Relaxed structures: R-3m RbLaS2(0001) on R-3m Sb2Te3(0001)

2 cells of RbLaS2(0001) on 2 of Sb2Te3(0001), with [11-20] along [1-210]; the film is strained by −0.3% and −0.3% in the plane and +0.3% along its normal. The learned potential PET-MAD placed the film on the substrate, for up to three pairs of terminations. DFT then relaxed up to 6 Å on each side of the interface, with the rest of the substrate held and the rest of the film rigid, and the same atoms of each slab alone.

The interface (6 La, 6 Rb, 12 S, 12 Sb and 18 Te atoms), relaxed in r2SCAN+rVV10:
54
Lattice="4.2821 0 0 0 7.4168 0 0 0 67.2" pbc="T T F"
Te 0.005 0 6.987
Te 2.146 3.709 6.987
Sb 2.145 1.239 8.678
Sb 0.004 4.948 8.678
Te 0.002 2.474 10.65
Te 2.143 6.183 10.65
Sb 0 0 12.618
Sb 2.141 3.708 12.618
Te 2.141 1.236 14.319
Te 0 4.944 14.319
Te 0 2.472 17.348
Te 2.141 6.181 17.348
Sb 0 0 19.049
Sb 2.141 3.708 19.049
Te 2.141 1.236 21.023
Te 0 4.944 21.023
Sb 0 2.472 22.997
Sb 2.141 6.181 22.997
Te 0 0 24.698
Te 2.141 3.708 24.698
Te 2.141 1.236 27.727
Te 0 4.944 27.727
Sb 0 2.472 29.428
Sb 2.141 6.181 29.428
Te 2.142 3.702 31.428
Te 0.001 7.412 31.425
Sb 2.142 1.231 33.375
Sb 0.002 4.899 33.389
Te 0.001 2.447 35.098
Te 2.144 6.18 35.072
Rb 0.018 4.973 38.028
S 2.161 6.205 40.033
S 0.021 2.576 40.095
La 0.021 0.086 41.518
La 2.162 3.759 41.616
S 2.162 1.27 43.102
S 0.021 5.04 43.125
Rb 0.022 2.535 45.377
Rb 2.163 6.244 45.377
S 0.021 0.064 47.66
S 2.162 3.773 47.66
La 2.163 1.299 49.193
La 0.022 5.008 49.193
S 0.022 2.535 50.729
S 2.163 6.243 50.729
Rb 0.022 0.063 53.009
Rb 2.163 3.771 53.009
S 0.019 4.978 55.249
S 2.16 1.328 55.255
La 2.159 6.263 56.746
La 0.018 2.515 56.828
S 0.022 0.033 58.282
S 2.162 3.804 58.343
Rb 0.022 5.04 60.296

The strained slab of R-3m RbLaS2(0001) alone (6 La, 6 Rb and 12 S atoms), relaxed in r2SCAN+rVV10:
24
Lattice="4.2821 0 0 0 7.4168 0 0 0 35.84" pbc="T T F"
Rb 0.025 4.946 6.819
S 2.166 6.196 8.732
S 0.026 2.562 8.816
La 0.026 0.079 10.253
La 2.167 3.744 10.353
S 2.167 1.256 11.824
S 0.026 5.035 11.843
Rb 0.026 2.526 14.102
Rb 2.167 6.234 14.102
S 0.025 0.055 16.384
S 2.166 3.763 16.384
La 2.167 1.29 17.918
La 0.026 4.998 17.918
S 0.027 2.525 19.453
S 2.168 6.234 19.453
Rb 0.026 0.053 21.733
Rb 2.167 3.762 21.733
S 2.164 1.318 23.98
S 0.024 4.968 23.974
La 2.164 6.254 25.47
La 0.022 2.506 25.552
S 0.027 0.023 27.006
S 2.166 3.795 27.067
Rb 0.027 5.03 29.02
